Relaxed crystal structures

ZrRhGe (F-43m), relaxed in r2SCAN:
{"group": "F-43m", "cell": {"a": 6.107}, "sites": [["Zr", "4a", 0, 0, 0], ["Rh", "4c", 0.25, 0.25, 0.25], ["Ge", "4b", 0.5, 0.5, 0.5]]}

Zr4Ge3Si5 (Amm2), relaxed in r2SCAN:
{"group": "Amm2", "cell": {"a": 7.405, "b": 3.728, "c": 15.066}, "sites": [["Zr", "2a", 0, 0, 0.1085], ["Zr", "2b", 0.5, 0, 0.1099], ["Zr", "4c", 0.2462, 0, 0.8919], ["Si", "2a", 0, 0, 0.75], ["Si", "2b", 0.5, 0, 0.7504], ["Si", "4c", 0.2491, 0, 0.2507], ["Si", "2a", 0, 0, 0.4462], ["Ge", "2b", 0.5, 0, 0.4401], ["Ge", "4c", 0.2495, 0, 0.5557]]}

ZrGeAs (P4/nmm), relaxed in r2SCAN:
{"group": "P4/nmm", "origin": 2, "cell": {"a": 3.687, "c": 8.354}, "sites": [["Zr", "2c", 0.25, 0.25, 0.2704], ["Ge", "2a", 0.75, 0.25, 0], ["As", "2c", 0.25, 0.25, 0.6181]]}

Zr4Ge5As (Cmcm), relaxed in r2SCAN:
{"group": "Cmcm", "cell": {"a": 3.791, "b": 52.195, "c": 3.782}, "sites": [["Zr", "4c", 0, 0.5279, 0.25], ["Zr", "4c", 0, 0.9303, 0.25], ["Zr", "4c", 0, 0.1293, 0.25], ["Zr", "4c", 0, 0.286, 0.25], ["Ge", "4c", 0, 0.983, 0.25], ["Ge", "4c", 0, 0.581, 0.25], ["Ge", "4c", 0, 0.385, 0.25], ["Ge", "4c", 0, 0.6717, 0.25], ["Ge", "4c", 0, 0.8287, 0.25], ["As", "4c", 0, 0.2306, 0.25]]}

Zr4Ge3Si5 (I-4m2), relaxed in r2SCAN:
{"group": "I-4m2", "cell": {"a": 3.723, "c": 29.993}, "sites": [["Zr", "4f", 0, 0.5, 0.0738], ["Zr", "4e", 0, 0, 0.3225], ["Ge", "2a", 0, 0, 0], ["Ge", "2b", 0, 0, 0.5], ["Ge", "2c", 0, 0.5, 0.25], ["Si", "2d", 0, 0.5, 0.75], ["Si", "4f", 0, 0.5, 0.8996], ["Si", "4e", 0, 0, 0.151]]}
